Relaxed surfaces of Ge3As2Te6 (R-3m)

Miller indices refer to the conventional cell with roughly a = 4.1 Å, c = 61.0 Å. A slab's termination, or an adsorbate's site, needn't be the most stable one. Unless it was free, the lattice is the bulk crystal's, which may come from another functional.

A (0001) slab (2 As, 3 Ge and 6 Te atoms), relaxed in r2SCAN:
11
Lattice="4.1481 0 0 -2.0741 3.5924 0 0 0 31.5033" pbc="T T F"
Te 0 0 7.125
As 2.074 1.197 8.631
Te 0 2.395 10.523
Ge 0 0 12.203
Te 2.074 1.197 14.013
Ge 0 2.395 15.752
Te 0 0 17.49
Ge 2.074 1.197 19.3
Te 0 2.395 20.981
As 0 0 22.872
Te 2.074 1.197 24.378
